Relaxed structures from a DFT study of the reaction Ge2H6(g) → GeH3* + GeH3* (dissociative adsorption) at the two atoms of one dimer (bare Si and bare Si) on otherwise H-covered Si(001)-2×1, with one Ga atom just under the site

They can include metastable forms and reference structures, such as a clean host or a free molecule. Learned potentials proposed many of the starting structures, and made any amorphous part.

A slab (GaH46Si111, net moment 1 μB), relaxed in r2SCAN+rVV10 with the first 64 atoms held:
158
Lattice="15.3748 0 0 0 15.3748 0 0 0 27.5" pbc="T T F"
H 1.922 0.789 6
H 5.766 0.789 6
H 9.609 0.789 6
H 13.453 0.789 6
H 1.922 3.055 6
H 5.766 3.055 6
H 9.609 3.055 6
H 13.453 3.055 6
H 1.922 4.633 6
H 5.766 4.633 6
H 9.609 4.633 6
H 13.453 4.633 6
H 1.922 6.899 6
H 5.766 6.899 6
H 9.609 6.899 6
H 13.453 6.899 6
H 1.922 8.476 6
H 5.766 8.476 6
H 9.609 8.476 6
H 13.453 8.476 6
H 1.922 10.742 6
H 5.766 10.742 6
H 9.609 10.742 6
H 13.453 10.742 6
H 1.922 12.32 6
H 5.766 12.32 6
H 9.609 12.32 6
H 13.453 12.32 6
H 1.922 14.586 6
H 5.766 14.586 6
H 9.609 14.586 6
H 13.453 14.586 6
Si 1.922 1.922 6.968
Si 5.766 1.922 6.968
Si 9.609 1.922 6.968
Si 13.453 1.922 6.968
Si 1.922 5.766 6.968
Si 5.766 5.766 6.968
Si 9.609 5.766 6.968
Si 13.453 5.766 6.968
Si 1.922 9.609 6.968
Si 5.766 9.609 6.968
Si 9.609 9.609 6.968
Si 13.453 9.609 6.968
Si 1.922 13.453 6.968
Si 5.766 13.453 6.968
Si 9.609 13.453 6.968
Si 13.453 13.453 6.968
Si 0 1.922 8.327
Si 3.844 1.922 8.327
Si 7.687 1.922 8.327
Si 11.531 1.922 8.327
Si 0 5.766 8.327
Si 3.844 5.766 8.327
Si 7.687 5.766 8.327
Si 11.531 5.766 8.327
Si 0 9.609 8.327
Si 3.844 9.609 8.327
Si 7.687 9.609 8.327
Si 11.531 9.609 8.327
Si 0 13.453 8.327
Si 3.844 13.453 8.327
Si 7.687 13.453 8.327
Si 11.531 13.453 8.327
Si 3.884 -0.001 9.687
Si 7.656 0.001 9.685
Si 11.567 -0.001 9.682
Si 3.862 3.836 9.677
Si 15.331 3.84 9.679
Si 7.641 3.851 9.698
Si 11.527 3.857 9.713
Si 3.879 7.687 9.681
Si 7.66 7.683 9.694
Si 11.572 7.685 9.68
Si 15.345 7.687 9.681
Si 3.879 11.531 9.679
Si 7.655 11.532 9.678
Si 11.581 11.533 9.672
Si 15.354 11.532 9.678
Si 15.349 15.373 9.681
Si 9.625 11.569 10.928
Si 9.613 0.022 10.955
Si 1.908 3.835 10.953
Si 9.565 3.903 11.029
Si 1.923 7.684 10.954
Si 9.629 7.699 10.964
Si 1.93 11.528 10.958
Si 1.928 15.372 10.958
Si 5.737 3.828 11.12
Si 13.444 3.832 11.121
Si 5.761 7.663 11.126
Si 13.46 7.677 11.123
Si 5.765 11.525 11.118
Si 13.469 11.534 11.112
Si 5.772 15.371 11.135
Si 13.461 15.367 11.116
Si 9.651 9.646 12.229
Si 1.926 1.917 12.274
Si 9.608 1.934 12.286
Si 1.889 5.759 12.262
Si 1.937 9.604 12.271
Si 1.931 13.449 12.273
Si 9.619 13.468 12.265
Si 9.6 5.87 12.404
Si 5.778 1.915 12.543
Si 13.462 1.906 12.518
Si 5.699 5.737 12.514
Si 13.473 5.749 12.523
Si 5.761 9.596 12.506
Si 13.491 9.612 12.504
Si 5.772 13.438 12.527
Si 13.467 13.448 12.519
Si 3.688 5.751 13.741
Si 7.814 9.606 13.703
Si 11.471 9.633 13.732
Si 7.816 1.848 13.795
Si 0.112 1.912 13.764
Si 3.738 1.917 13.771
Si 11.44 1.896 13.757
Si 11.486 5.713 13.798
Si 0.104 5.756 13.772
Si 0.127 9.606 13.763
Si 3.744 9.599 13.771
Si 0.119 13.447 13.766
Si 3.742 13.446 13.769
Si 7.808 13.397 13.759
Si 11.436 13.448 13.752
Ga 7.585 5.552 13.956
Si 8.547 7.571 14.572
Si 10.859 7.69 14.872
Si 0.709 3.832 14.989
Si 3.114 3.838 14.984
Si 10.865 3.788 15.019
Si 0.716 7.682 14.984
Si 3.123 7.671 14.977
Si 0.727 11.526 14.986
Si 3.135 11.524 14.987
Si 8.443 11.482 14.974
Si 10.845 11.527 14.976
Si 8.418 15.298 14.988
Si 0.722 15.368 14.987
Si 3.13 15.369 14.988
Si 10.825 15.353 14.984
Si 8.47 3.679 15.102
H 0.166 3.83 16.379
H 11.463 3.782 16.387
H 3.657 3.857 16.375
H 0.179 7.691 16.377
H 3.663 7.658 16.369
H 0.188 11.523 16.379
H 3.669 11.525 16.381
H 7.892 11.464 16.361
H 11.383 11.523 16.369
H 7.886 15.309 16.383
H 0.184 15.365 16.38
H 3.663 15.368 16.383
H 11.371 15.353 16.374
H 8.014 3.567 16.519

A slab (GaGe2H52Si111, net moment 1 μB), relaxed in r2SCAN+rVV10 with the first 64 atoms held:
166
Lattice="15.3748 0 0 0 15.3748 0 0 0 27.5" pbc="T T F"
H 1.922 0.789 6
H 5.766 0.789 6
H 9.609 0.789 6
H 13.453 0.789 6
H 1.922 3.055 6
H 5.766 3.055 6
H 9.609 3.055 6
H 13.453 3.055 6
H 1.922 4.633 6
H 5.766 4.633 6
H 9.609 4.633 6
H 13.453 4.633 6
H 1.922 6.899 6
H 5.766 6.899 6
H 9.609 6.899 6
H 13.453 6.899 6
H 1.922 8.476 6
H 5.766 8.476 6
H 9.609 8.476 6
H 13.453 8.476 6
H 1.922 10.742 6
H 5.766 10.742 6
H 9.609 10.742 6
H 13.453 10.742 6
H 1.922 12.32 6
H 5.766 12.32 6
H 9.609 12.32 6
H 13.453 12.32 6
H 1.922 14.586 6
H 5.766 14.586 6
H 9.609 14.586 6
H 13.453 14.586 6
Si 1.922 1.922 6.968
Si 5.766 1.922 6.968
Si 9.609 1.922 6.968
Si 13.453 1.922 6.968
Si 1.922 5.766 6.968
Si 5.766 5.766 6.968
Si 9.609 5.766 6.968
Si 13.453 5.766 6.968
Si 1.922 9.609 6.968
Si 5.766 9.609 6.968
Si 9.609 9.609 6.968
Si 13.453 9.609 6.968
Si 1.922 13.453 6.968
Si 5.766 13.453 6.968
Si 9.609 13.453 6.968
Si 13.453 13.453 6.968
Si 0 1.922 8.327
Si 3.844 1.922 8.327
Si 7.687 1.922 8.327
Si 11.531 1.922 8.327
Si 0 5.766 8.327
Si 3.844 5.766 8.327
Si 7.687 5.766 8.327
Si 11.531 5.766 8.327
Si 0 9.609 8.327
Si 3.844 9.609 8.327
Si 7.687 9.609 8.327
Si 11.531 9.609 8.327
Si 0 13.453 8.327
Si 3.844 13.453 8.327
Si 7.687 13.453 8.327
Si 11.531 13.453 8.327
Si 3.883 0 9.686
Si 7.656 0.001 9.684
Si 11.567 0 9.681
Si 15.349 0 9.681
Si 3.868 3.837 9.678
Si 7.649 3.847 9.694
Si 11.547 3.847 9.695
Si 15.335 3.842 9.682
Si 3.877 7.69 9.681
Si 7.658 7.685 9.694
Si 11.564 7.688 9.684
Si 15.341 7.688 9.682
Si 3.878 11.531 9.681
Si 7.655 11.53 9.682
Si 11.571 11.53 9.679
Si 15.35 11.531 9.681
Si 9.616 11.542 10.948
Si 1.928 0 10.958
Si 9.613 0.015 10.954
Si 1.913 3.84 10.953
Si 9.597 3.871 10.991
Si 1.919 7.686 10.954
Si 9.621 7.676 10.971
Si 1.927 11.53 10.959
Si 5.772 0.005 11.133
Si 13.461 -0.001 11.115
Si 5.745 3.84 11.12
Si 13.447 3.841 11.124
Si 5.758 7.669 11.126
Si 13.453 7.681 11.124
Si 5.765 11.53 11.122
Si 13.462 11.534 11.117
Si 1.927 1.921 12.274
Si 9.612 1.929 12.282
Si 1.887 5.763 12.266
Si 9.591 5.798 12.344
Si 1.93 9.606 12.273
Si 9.633 9.613 12.264
Si 1.929 13.452 12.274
Si 9.617 13.462 12.26
Si 5.781 1.927 12.541
Si 13.461 1.914 12.519
Si 5.709 5.75 12.516
Si 13.454 5.76 12.532
Si 5.759 9.602 12.515
Si 13.477 9.611 12.512
Si 5.768 13.449 12.524
Si 13.467 13.454 12.516
Si 3.694 5.756 13.739
Si 7.797 9.641 13.745
Si 11.435 13.463 13.745
Si 0.111 1.917 13.763
Si 3.741 1.923 13.769
Si 7.817 1.892 13.793
Si 11.439 1.912 13.76
Si 11.446 5.734 13.784
Si 0.096 5.761 13.771
Si 0.12 9.609 13.767
Si 3.739 9.603 13.773
Si 11.461 9.625 13.758
Si 7.805 13.442 13.752
Si 0.116 13.452 13.766
Si 3.741 13.453 13.77
Ga 7.664 5.613 13.861
Si 8.49 7.641 14.729
Si 10.853 7.695 14.932
Si 0.721 -0.001 14.986
Si 3.129 0.001 14.987
Si 0.708 3.838 14.987
Si 3.114 3.845 14.982
Si 10.852 3.808 15.016
Si 0.712 7.684 14.986
Si 3.121 7.673 14.977
Si 0.722 11.531 14.986
Si 3.13 11.53 14.986
Si 8.443 11.539 14.968
Si 10.847 11.546 14.971
Si 8.418 15.34 14.984
Si 10.825 15.368 14.981
Si 8.454 3.742 15.092
H 0.168 3.833 16.379
H 11.456 3.8 16.382
H 3.654 3.862 16.375
H 0.178 7.693 16.381
H 3.664 7.661 16.371
H 7.914 7.683 16.411
H 0.187 11.53 16.381
H 3.664 11.53 16.382
H 7.899 11.541 16.361
H 11.386 11.567 16.363
H 7.885 15.331 16.38
H 0.185 15.371 16.38
H 3.662 15.372 16.382
H 11.369 15.354 16.373
H 7.994 3.61 16.509
H 6.21 9.406 16.907
Ge 7.263 8.555 17.602
H 10.265 9.704 17.709
H 6.606 7.455 18.43
Ge 9.085 9.702 18.669
H 8.669 11.126 19
H 9.449 8.944 19.938

A slab (GaGe2H52Si111, net moment 1 μB), relaxed in r2SCAN+rVV10 with the first 64 atoms held:
166
Lattice="15.3748 0 0 0 15.3748 0 0 0 27.5" pbc="T T F"
H 1.922 0.789 6
H 5.766 0.789 6
H 9.609 0.789 6
H 13.453 0.789 6
H 1.922 3.055 6
H 5.766 3.055 6
H 9.609 3.055 6
H 13.453 3.055 6
H 1.922 4.633 6
H 5.766 4.633 6
H 9.609 4.633 6
H 13.453 4.633 6
H 1.922 6.899 6
H 5.766 6.899 6
H 9.609 6.899 6
H 13.453 6.899 6
H 1.922 8.476 6
H 5.766 8.476 6
H 9.609 8.476 6
H 13.453 8.476 6
H 1.922 10.742 6
H 5.766 10.742 6
H 9.609 10.742 6
H 13.453 10.742 6
H 1.922 12.32 6
H 5.766 12.32 6
H 9.609 12.32 6
H 13.453 12.32 6
H 1.922 14.586 6
H 5.766 14.586 6
H 9.609 14.586 6
H 13.453 14.586 6
Si 1.922 1.922 6.968
Si 5.766 1.922 6.968
Si 9.609 1.922 6.968
Si 13.453 1.922 6.968
Si 1.922 5.766 6.968
Si 5.766 5.766 6.968
Si 9.609 5.766 6.968
Si 13.453 5.766 6.968
Si 1.922 9.609 6.968
Si 5.766 9.609 6.968
Si 9.609 9.609 6.968
Si 13.453 9.609 6.968
Si 1.922 13.453 6.968
Si 5.766 13.453 6.968
Si 9.609 13.453 6.968
Si 13.453 13.453 6.968
Si 0 1.922 8.327
Si 3.844 1.922 8.327
Si 7.687 1.922 8.327
Si 11.531 1.922 8.327
Si 0 5.766 8.327
Si 3.844 5.766 8.327
Si 7.687 5.766 8.327
Si 11.531 5.766 8.327
Si 0 9.609 8.327
Si 3.844 9.609 8.327
Si 7.687 9.609 8.327
Si 11.531 9.609 8.327
Si 0 13.453 8.327
Si 3.844 13.453 8.327
Si 7.687 13.453 8.327
Si 11.531 13.453 8.327
Si 3.883 0 9.684
Si 7.657 0 9.684
Si 11.566 0 9.682
Si 15.347 -0.001 9.683
Si 3.877 3.84 9.681
Si 7.657 3.849 9.697
Si 11.555 3.845 9.691
Si 15.34 3.842 9.682
Si 3.876 7.689 9.683
Si 7.649 7.684 9.691
Si 11.551 7.687 9.689
Si 15.338 7.687 9.682
Si 3.88 11.53 9.682
Si 7.652 11.532 9.679
Si 11.571 11.532 9.676
Si 15.351 11.533 9.678
Si 9.613 11.551 10.939
Si 9.613 0.014 10.958
Si 1.919 3.839 10.952
Si 9.612 3.872 10.989
Si 1.916 7.683 10.955
Si 9.603 7.671 10.976
Si 1.927 11.529 10.958
Si 1.928 15.372 10.956
Si 5.771 0.005 11.129
Si 5.755 3.849 11.127
Si 13.451 3.839 11.123
Si 5.755 7.671 11.13
Si 13.447 7.678 11.122
Si 5.767 11.529 11.125
Si 13.464 11.539 11.112
Si 13.457 15.373 11.12
Si 9.59 9.624 12.244
Si 1.932 1.918 12.271
Si 9.613 1.932 12.281
Si 1.89 5.76 12.268
Si 1.928 9.605 12.272
Si 1.928 13.451 12.274
Si 9.612 13.462 12.266
Si 9.561 5.79 12.352
Si 5.785 1.926 12.533
Si 13.46 1.915 12.523
Si 5.731 5.758 12.532
Si 13.457 5.757 12.534
Si 5.767 9.603 12.52
Si 13.479 9.613 12.499
Si 5.768 13.452 12.522
Si 13.461 13.452 12.523
Si 3.704 5.757 13.731
Si 11.441 9.668 13.702
Si 0.116 1.911 13.758
Si 3.748 1.918 13.763
Si 7.815 1.901 13.787
Si 11.435 1.912 13.765
Si 11.444 5.701 13.781
Si 0.099 5.751 13.78
Si 0.115 9.61 13.767
Si 3.741 9.605 13.766
Si 7.797 9.624 13.765
Si 7.799 13.449 13.757
Si 0.114 13.451 13.767
Si 3.74 13.45 13.768
Si 11.428 13.457 13.758
Ga 7.681 5.679 13.909
Si 10.665 7.709 14.692
Si 3.133 -0.001 14.985
Si 0.733 3.823 14.983
Si 3.135 3.843 14.973
Si 10.808 3.795 15.026
Si 0.733 7.683 14.973
Si 3.135 7.673 14.97
Si 8.335 7.707 14.987
Si 0.723 11.53 14.987
Si 3.132 11.526 14.986
Si 8.396 11.54 14.976
Si 10.8 11.54 14.975
Si 0.725 15.371 14.986
Si 8.409 15.351 14.98
Si 10.816 15.368 14.986
Si 8.412 3.752 15.099
H 0.187 -0.001 16.379
H 0.217 3.795 16.384
H 11.423 3.798 16.389
H 3.668 3.858 16.368
H 0.223 7.699 16.38
H 3.659 7.665 16.369
H 11.192 7.788 16.377
H 13.289 9.126 16.388
H 0.183 11.525 16.381
H 3.661 11.526 16.382
H 7.874 11.538 16.375
H 11.359 11.5 16.362
H 7.877 15.346 16.376
H 3.665 15.372 16.381
H 11.359 15.36 16.378
H 7.985 3.565 16.52
H 13.708 5.375 16.538
Ge 12.466 8.213 17.283
Ge 13.43 6.089 17.848
H 11.783 9.004 18.393
H 14.714 6.31 18.633
H 12.415 5.322 18.682

A slab (GaGe2H52Si111, net moment 1 μB), relaxed in r2SCAN+rVV10 with the first 64 atoms held:
166
Lattice="15.3748 0 0 0 15.3748 0 0 0 27.5" pbc="T T F"
H 1.922 0.789 6
H 5.766 0.789 6
H 9.609 0.789 6
H 13.453 0.789 6
H 1.922 3.055 6
H 5.766 3.055 6
H 9.609 3.055 6
H 13.453 3.055 6
H 1.922 4.633 6
H 5.766 4.633 6
H 9.609 4.633 6
H 13.453 4.633 6
H 1.922 6.899 6
H 5.766 6.899 6
H 9.609 6.899 6
H 13.453 6.899 6
H 1.922 8.476 6
H 5.766 8.476 6
H 9.609 8.476 6
H 13.453 8.476 6
H 1.922 10.742 6
H 5.766 10.742 6
H 9.609 10.742 6
H 13.453 10.742 6
H 1.922 12.32 6
H 5.766 12.32 6
H 9.609 12.32 6
H 13.453 12.32 6
H 1.922 14.586 6
H 5.766 14.586 6
H 9.609 14.586 6
H 13.453 14.586 6
Si 1.922 1.922 6.968
Si 5.766 1.922 6.968
Si 9.609 1.922 6.968
Si 13.453 1.922 6.968
Si 1.922 5.766 6.968
Si 5.766 5.766 6.968
Si 9.609 5.766 6.968
Si 13.453 5.766 6.968
Si 1.922 9.609 6.968
Si 5.766 9.609 6.968
Si 9.609 9.609 6.968
Si 13.453 9.609 6.968
Si 1.922 13.453 6.968
Si 5.766 13.453 6.968
Si 9.609 13.453 6.968
Si 13.453 13.453 6.968
Si 0 1.922 8.327
Si 3.844 1.922 8.327
Si 7.687 1.922 8.327
Si 11.531 1.922 8.327
Si 0 5.766 8.327
Si 3.844 5.766 8.327
Si 7.687 5.766 8.327
Si 11.531 5.766 8.327
Si 0 9.609 8.327
Si 3.844 9.609 8.327
Si 7.687 9.609 8.327
Si 11.531 9.609 8.327
Si 0 13.453 8.327
Si 3.844 13.453 8.327
Si 7.687 13.453 8.327
Si 11.531 13.453 8.327
Si 3.884 0.001 9.687
Si 7.655 0.001 9.685
Si 11.563 0 9.681
Si 15.348 0 9.679
Si 3.872 3.838 9.68
Si 7.65 3.847 9.695
Si 11.548 3.845 9.692
Si 15.337 3.842 9.681
Si 3.879 7.69 9.683
Si 7.657 7.686 9.695
Si 11.561 7.688 9.682
Si 15.342 7.688 9.681
Si 3.878 11.531 9.682
Si 7.653 11.53 9.682
Si 11.567 11.53 9.679
Si 15.35 11.532 9.679
Si 1.926 0.004 10.955
Si 9.611 0.011 10.958
Si 1.916 3.842 10.952
Si 9.6 3.865 10.986
Si 1.921 7.689 10.955
Si 9.619 7.669 10.972
Si 1.926 11.532 10.959
Si 9.612 11.538 10.952
Si 5.772 0.006 11.136
Si 13.458 0.001 11.112
Si 5.749 3.845 11.126
Si 13.448 3.839 11.119
Si 5.759 7.672 11.132
Si 13.453 7.679 11.118
Si 5.765 11.53 11.126
Si 13.461 11.537 11.112
Si 1.927 1.924 12.274
Si 9.611 1.927 12.284
Si 1.889 5.765 12.264
Si 9.587 5.785 12.338
Si 1.929 9.609 12.274
Si 9.628 9.605 12.265
Si 1.923 13.458 12.269
Si 9.614 13.457 12.266
Si 5.783 1.929 12.544
Si 13.46 1.914 12.516
Si 5.72 5.754 12.528
Si 13.456 5.758 12.523
Si 5.759 9.605 12.526
Si 13.476 9.611 12.499
Si 5.768 13.449 12.528
Si 13.46 13.457 12.511
Si 3.696 5.759 13.738
Si 11.465 9.627 13.745
Si 11.435 13.459 13.749
Si 0.11 1.92 13.76
Si 3.74 1.928 13.77
Si 7.818 1.897 13.8
Si 11.439 1.909 13.759
Si 11.449 5.723 13.77
Si 0.095 5.761 13.766
Si 0.111 9.61 13.759
Si 3.735 9.613 13.782
Si 7.798 9.647 13.759
Si 7.804 13.442 13.762
Si 0.107 13.461 13.757
Si 3.734 13.462 13.763
Ga 7.679 5.635 13.878
Si 8.517 7.655 14.746
Si 10.878 7.691 14.91
Si 0.717 0.002 14.984
Si 3.124 0.006 14.986
Si 0.706 3.84 14.986
Si 3.112 3.849 14.982
Si 10.857 3.805 15.015
Si 0.701 7.686 14.981
Si 3.108 7.675 14.97
Si 0.698 11.537 14.974
Si 3.099 11.547 14.978
Si 8.452 11.54 14.978
Si 10.852 11.539 14.972
Si 8.418 15.343 14.989
Si 10.826 15.366 14.983
Si 8.46 3.749 15.096
H 5.541 10.087 16.307
H 0.165 3.837 16.378
H 11.471 3.799 16.377
H 3.651 3.867 16.376
H 0.169 7.694 16.377
H 3.641 7.654 16.369
H 0.173 11.533 16.372
H 7.935 11.526 16.38
H 11.385 11.536 16.368
H 3.59 11.58 16.388
H 7.887 15.325 16.386
H 0.178 15.373 16.377
H 3.657 15.372 16.381
H 11.371 15.355 16.374
H 8.008 3.612 16.516
H 8.17 7.992 16.503
H 6.354 6.426 17.09
Ge 7.075 7.653 17.627
Ge 5.755 9.655 17.749
H 4.422 9.357 18.418
H 6.518 10.721 18.521
H 7.94 7.293 18.83

A slab (GaGe2H52Si111, net moment 1 μB), relaxed in r2SCAN+rVV10 with the first 64 atoms held:
166
Lattice="15.3748 0 0 0 15.3748 0 0 0 27.5" pbc="T T F"
H 1.922 0.789 6
H 5.766 0.789 6
H 9.609 0.789 6
H 13.453 0.789 6
H 1.922 3.055 6
H 5.766 3.055 6
H 9.609 3.055 6
H 13.453 3.055 6
H 1.922 4.633 6
H 5.766 4.633 6
H 9.609 4.633 6
H 13.453 4.633 6
H 1.922 6.899 6
H 5.766 6.899 6
H 9.609 6.899 6
H 13.453 6.899 6
H 1.922 8.476 6
H 5.766 8.476 6
H 9.609 8.476 6
H 13.453 8.476 6
H 1.922 10.742 6
H 5.766 10.742 6
H 9.609 10.742 6
H 13.453 10.742 6
H 1.922 12.32 6
H 5.766 12.32 6
H 9.609 12.32 6
H 13.453 12.32 6
H 1.922 14.586 6
H 5.766 14.586 6
H 9.609 14.586 6
H 13.453 14.586 6
Si 1.922 1.922 6.968
Si 5.766 1.922 6.968
Si 9.609 1.922 6.968
Si 13.453 1.922 6.968
Si 1.922 5.766 6.968
Si 5.766 5.766 6.968
Si 9.609 5.766 6.968
Si 13.453 5.766 6.968
Si 1.922 9.609 6.968
Si 5.766 9.609 6.968
Si 9.609 9.609 6.968
Si 13.453 9.609 6.968
Si 1.922 13.453 6.968
Si 5.766 13.453 6.968
Si 9.609 13.453 6.968
Si 13.453 13.453 6.968
Si 0 1.922 8.327
Si 3.844 1.922 8.327
Si 7.687 1.922 8.327
Si 11.531 1.922 8.327
Si 0 5.766 8.327
Si 3.844 5.766 8.327
Si 7.687 5.766 8.327
Si 11.531 5.766 8.327
Si 0 9.609 8.327
Si 3.844 9.609 8.327
Si 7.687 9.609 8.327
Si 11.531 9.609 8.327
Si 0 13.453 8.327
Si 3.844 13.453 8.327
Si 7.687 13.453 8.327
Si 11.531 13.453 8.327
Si 3.883 0 9.686
Si 7.657 0.002 9.687
Si 11.568 0 9.684
Si 15.348 -0.001 9.683
Si 3.868 3.838 9.678
Si 7.642 3.847 9.688
Si 15.336 3.841 9.68
Si 11.557 3.852 9.697
Si 3.876 7.689 9.68
Si 7.651 7.687 9.686
Si 11.575 7.686 9.684
Si 15.342 7.687 9.682
Si 3.885 11.53 9.684
Si 7.659 11.531 9.683
Si 11.576 11.533 9.679
Si 15.353 11.532 9.681
Si 9.622 11.543 10.946
Si 9.614 0.01 10.959
Si 1.914 3.837 10.955
Si 9.58 3.861 10.988
Si 1.922 7.685 10.956
Si 9.61 7.7 10.959
Si 1.931 11.528 10.959
Si 1.928 15.372 10.959
Si 5.772 0 11.133
Si 5.746 3.834 11.121
Si 13.452 3.84 11.129
Si 5.757 7.671 11.124
Si 13.458 7.683 11.132
Si 5.774 11.522 11.129
Si 13.466 11.535 11.118
Si 13.46 15.373 11.122
Si 1.929 1.918 12.275
Si 9.615 1.927 12.286
Si 1.903 5.76 12.265
Si 9.657 5.807 12.29
Si 1.938 9.606 12.274
Si 9.642 9.629 12.263
Si 1.931 13.45 12.274
Si 9.618 13.457 12.269
Si 5.782 1.922 12.541
Si 13.461 1.915 12.527
Si 5.748 5.752 12.513
Si 13.46 5.756 12.533
Si 5.782 9.594 12.527
Si 13.479 9.615 12.517
Si 5.773 13.445 12.528
Si 13.464 13.452 12.525
Si 3.717 5.753 13.741
Si 7.831 9.588 13.747
Si 0.116 1.917 13.768
Si 3.742 1.918 13.77
Si 7.817 1.896 13.79
Si 11.436 1.923 13.769
Si 0.108 5.759 13.773
Si 11.444 5.757 13.788
Si 0.126 9.608 13.765
Si 3.752 9.601 13.771
Si 11.459 9.621 13.754
Si 0.119 13.449 13.768
Si 3.743 13.448 13.769
Si 7.807 13.426 13.761
Si 11.432 13.456 13.761
Ga 7.711 5.678 13.878
Si 0.721 3.837 14.99
Si 3.128 3.842 14.983
Si 10.837 3.826 15.019
Si 0.728 7.684 14.982
Si 3.133 7.672 14.974
Si 8.514 7.707 14.972
Si 10.898 7.704 14.995
Si 0.729 11.527 14.988
Si 3.138 11.524 14.988
Si 8.431 11.509 14.979
Si 10.836 11.532 14.984
Si 8.414 15.338 14.987
Si 0.725 15.37 14.988
Si 3.133 15.37 14.988
Si 10.821 15.371 14.986
Si 8.436 3.756 15.103
H 0.183 3.836 16.383
H 11.449 3.827 16.382
H 3.67 3.857 16.374
H 0.211 7.692 16.382
H 3.658 7.659 16.371
H 0.192 11.525 16.381
H 3.672 11.528 16.382
H 7.887 11.5 16.369
H 11.373 11.543 16.376
H 7.88 15.338 16.381
H 0.188 15.369 16.381
H 3.667 15.37 16.382
H 11.363 15.369 16.377
H 7.981 3.571 16.513
H 6.118 7.956 17.132
H 13.225 7.281 17.209
Ge 7.621 7.689 17.178
Ge 11.746 7.661 17.212
H 7.855 6.336 17.844
H 11.592 9.019 17.891
H 10.986 6.622 18.034
H 8.276 8.771 18.04

A slab (GaGe2H52Si111, net moment 1 μB), relaxed in r2SCAN+rVV10 with the first 64 atoms held:
166
Lattice="15.3748 0 0 0 15.3748 0 0 0 27.5" pbc="T T F"
H 1.922 0.789 6
H 5.766 0.789 6
H 9.609 0.789 6
H 13.453 0.789 6
H 1.922 3.055 6
H 5.766 3.055 6
H 9.609 3.055 6
H 13.453 3.055 6
H 1.922 4.633 6
H 5.766 4.633 6
H 9.609 4.633 6
H 13.453 4.633 6
H 1.922 6.899 6
H 5.766 6.899 6
H 9.609 6.899 6
H 13.453 6.899 6
H 1.922 8.476 6
H 5.766 8.476 6
H 9.609 8.476 6
H 13.453 8.476 6
H 1.922 10.742 6
H 5.766 10.742 6
H 9.609 10.742 6
H 13.453 10.742 6
H 1.922 12.32 6
H 5.766 12.32 6
H 9.609 12.32 6
H 13.453 12.32 6
H 1.922 14.586 6
H 5.766 14.586 6
H 9.609 14.586 6
H 13.453 14.586 6
Si 1.922 1.922 6.968
Si 5.766 1.922 6.968
Si 9.609 1.922 6.968
Si 13.453 1.922 6.968
Si 1.922 5.766 6.968
Si 5.766 5.766 6.968
Si 9.609 5.766 6.968
Si 13.453 5.766 6.968
Si 1.922 9.609 6.968
Si 5.766 9.609 6.968
Si 9.609 9.609 6.968
Si 13.453 9.609 6.968
Si 1.922 13.453 6.968
Si 5.766 13.453 6.968
Si 9.609 13.453 6.968
Si 13.453 13.453 6.968
Si 0 1.922 8.327
Si 3.844 1.922 8.327
Si 7.687 1.922 8.327
Si 11.531 1.922 8.327
Si 0 5.766 8.327
Si 3.844 5.766 8.327
Si 7.687 5.766 8.327
Si 11.531 5.766 8.327
Si 0 9.609 8.327
Si 3.844 9.609 8.327
Si 7.687 9.609 8.327
Si 11.531 9.609 8.327
Si 0 13.453 8.327
Si 3.844 13.453 8.327
Si 7.687 13.453 8.327
Si 11.531 13.453 8.327
Si 3.883 0 9.687
Si 7.657 0.002 9.687
Si 11.567 0 9.685
Si 15.348 -0.001 9.683
Si 3.868 3.838 9.678
Si 7.646 3.848 9.69
Si 11.558 3.849 9.694
Si 15.337 3.841 9.681
Si 3.875 7.689 9.679
Si 7.651 7.686 9.687
Si 11.574 7.687 9.683
Si 15.343 7.687 9.682
Si 3.883 11.529 9.685
Si 7.657 11.532 9.682
Si 11.574 11.532 9.679
Si 15.352 11.532 9.681
Si 9.617 11.544 10.944
Si 9.613 0.01 10.96
Si 1.916 3.838 10.955
Si 9.587 3.862 10.987
Si 1.922 7.685 10.956
Si 9.613 7.697 10.957
Si 1.929 11.528 10.959
Si 1.927 15.372 10.959
Si 5.773 0 11.134
Si 5.746 3.834 11.12
Si 13.453 3.84 11.128
Si 5.756 7.671 11.123
Si 13.458 7.682 11.13
Si 5.772 11.522 11.129
Si 13.465 11.535 11.118
Si 13.46 15.373 11.122
Si 1.929 1.919 12.275
Si 9.615 1.929 12.286
Si 1.905 5.76 12.266
Si 9.661 5.809 12.296
Si 1.933 9.605 12.275
Si 9.632 9.627 12.257
Si 1.93 13.45 12.274
Si 9.617 13.457 12.27
Si 5.781 1.923 12.542
Si 13.461 1.915 12.527
Si 5.74 5.753 12.513
Si 13.462 5.756 12.532
Si 5.776 9.592 12.527
Si 13.477 9.614 12.514
Si 5.772 13.445 12.529
Si 13.463 13.451 12.525
Si 3.716 5.754 13.745
Si 7.824 9.584 13.749
Si 11.451 9.622 13.74
Si 0.116 1.916 13.767
Si 3.742 1.918 13.77
Si 7.817 1.896 13.791
Si 11.437 1.923 13.769
Ga 7.723 5.66 13.837
Si 0.109 5.758 13.77
Si 11.453 5.757 13.794
Si 0.121 9.606 13.768
Si 3.746 9.601 13.77
Si 0.117 13.449 13.768
Si 3.741 13.448 13.77
Si 7.806 13.423 13.762
Si 11.432 13.455 13.762
Si 0.72 3.837 14.989
Si 3.127 3.842 14.985
Si 10.841 3.825 15.022
Si 0.724 7.681 14.984
Si 3.129 7.673 14.976
Si 8.523 7.696 14.957
Si 10.904 7.711 14.993
Si 0.726 11.527 14.989
Si 3.134 11.524 14.988
Si 8.431 11.504 14.98
Si 10.836 11.528 14.979
Si 8.415 15.337 14.988
Si 0.724 15.37 14.988
Si 3.132 15.37 14.988
Si 10.821 15.371 14.986
Si 8.44 3.759 15.101
H 0.18 3.837 16.381
H 11.45 3.817 16.386
H 3.668 3.856 16.376
H 0.201 7.681 16.382
H 3.656 7.666 16.373
H 0.189 11.526 16.382
H 3.669 11.526 16.382
H 7.89 11.499 16.372
H 11.377 11.523 16.372
H 7.881 15.338 16.382
H 0.187 15.369 16.381
H 3.666 15.37 16.382
H 11.363 15.369 16.378
H 7.974 3.59 16.511
H 6.162 6.97 17.056
Ge 7.604 7.467 17.142
Ge 11.765 7.846 17.203
H 13.175 8.433 17.181
H 8.421 6.438 17.923
H 11.818 6.474 17.868
H 7.619 8.788 17.91
H 10.88 8.759 18.05
